Relaxed structures: P-6m2 NbN(10-10) on F-43m GaP(110)

12 cells of NbN(10-10) on 5 of GaP(110), with [1-21-1] along [1-11]; the film is strained by +3.5% and −0.7% in the plane and −0.7% along its normal. The learned potential PET-MAD placed the film on the substrate, for up to three pairs of terminations. DFT then relaxed up to 6 Å on each side of the interface, with the rest of the substrate held and the rest of the film rigid, and the same atoms of each slab alone.

The strained slab of P-6m2 NbN(10-10) alone (60 N and 60 Nb atoms), relaxed in r2SCAN+rVV10:
120
Lattice="-7.6854 5.4344 0 -3.8427 -10.8689 0 0 0 24" pbc="T T F"
N -5.739 -7.953 6.667
N -8.621 -7.047 6.667
N -4.778 -5.236 6.667
N -7.66 -4.33 6.667
N -10.542 -3.424 6.667
N -3.818 -2.519 6.667
N -6.7 -1.613 6.667
N -9.582 -0.707 6.667
N -2.857 0.199 6.667
N -5.739 1.104 6.667
N -8.621 2.01 6.667
N -7.66 4.728 6.667
Nb -4.779 -9.764 7.238
Nb -3.818 -7.047 7.238
Nb -6.7 -6.141 7.238
Nb -9.582 -5.236 7.238
Nb -2.857 -4.33 7.238
Nb -5.739 -3.424 7.238
Nb -8.621 -2.518 7.238
Nb -1.897 -1.613 7.238
Nb -4.779 -0.707 7.238
Nb -7.661 0.199 7.238
Nb -3.818 2.01 7.238
Nb -6.7 2.916 7.238
N -4.298 -8.406 8.997
N -7.18 -7.5 8.997
N -3.337 -5.689 8.997
N -6.22 -4.783 8.997
N -9.102 -3.877 8.997
N -2.377 -2.972 8.997
N -5.259 -2.066 8.997
N -8.141 -1.16 8.997
N -1.416 -0.254 8.997
N -4.298 0.651 8.997
N -7.18 1.557 8.997
N -6.22 4.274 8.997
Nb -5.259 -6.595 9.821
Nb -8.141 -5.689 9.821
Nb -11.023 -4.783 9.821
Nb -4.298 -3.877 9.821
Nb -7.18 -2.972 9.821
Nb -10.062 -2.066 9.821
Nb -3.337 -1.16 9.821
Nb -6.219 -0.254 9.821
Nb -9.101 0.651 9.821
Nb -2.377 1.557 9.821
Nb -5.259 2.463 9.821
Nb -8.141 3.369 9.821
N -5.738 -7.953 11.518
N -8.62 -7.048 11.518
N -4.777 -5.236 11.518
N -7.659 -4.33 11.518
N -10.541 -3.425 11.518
N -3.816 -2.519 11.518
N -6.698 -1.613 11.518
N -9.58 -0.707 11.518
N -2.856 0.198 11.518
N -5.738 1.104 11.518
N -8.62 2.01 11.518
N -7.659 4.727 11.518
Nb -4.781 -9.765 12.36
Nb -3.82 -7.048 12.36
Nb -6.702 -6.142 12.36
Nb -9.584 -5.236 12.36
Nb -2.86 -4.33 12.36
Nb -5.742 -3.425 12.36
Nb -8.624 -2.519 12.36
Nb -1.899 -1.613 12.36
Nb -4.781 -0.708 12.36
Nb -7.663 0.198 12.36
Nb -3.82 2.01 12.36
Nb -6.702 2.916 12.36
N -4.302 -8.405 14.054
N -7.184 -7.499 14.054
N -3.342 -5.688 14.054
N -6.223 -4.782 14.054
N -9.106 -3.876 14.054
N -2.381 -2.971 14.054
N -5.263 -2.065 14.054
N -8.145 -1.159 14.054
N -1.42 -0.253 14.054
N -4.302 0.652 14.054
N -7.184 1.558 14.054
N -6.223 4.275 14.054
Nb -5.262 -6.594 14.905
Nb -8.144 -5.688 14.905
Nb -11.026 -4.782 14.905
Nb -4.302 -3.877 14.905
Nb -7.184 -2.971 14.905
Nb -10.066 -2.065 14.905
Nb -3.341 -1.159 14.905
Nb -6.223 -0.254 14.905
Nb -9.105 0.652 14.905
Nb -2.38 1.558 14.905
Nb -5.262 2.464 14.905
Nb -8.144 3.369 14.905
N -5.74 -7.953 16.592
N -8.622 -7.047 16.592
N -4.779 -5.236 16.592
N -7.661 -4.33 16.592
N -10.543 -3.424 16.592
N -3.819 -2.519 16.592
N -6.701 -1.613 16.592
N -9.583 -0.707 16.592
N -2.858 0.199 16.592
N -5.74 1.104 16.592
N -8.622 2.01 16.592
N -7.661 4.727 16.592
Nb -4.778 -9.761 17.391
Nb -3.818 -7.044 17.391
Nb -6.7 -6.138 17.391
Nb -9.582 -5.232 17.391
Nb -2.857 -4.327 17.391
Nb -5.739 -3.421 17.391
Nb -8.621 -2.515 17.391
Nb -1.896 -1.61 17.391
Nb -4.778 -0.704 17.391
Nb -7.66 0.202 17.391
Nb -3.818 2.014 17.391
Nb -6.7 2.919 17.391
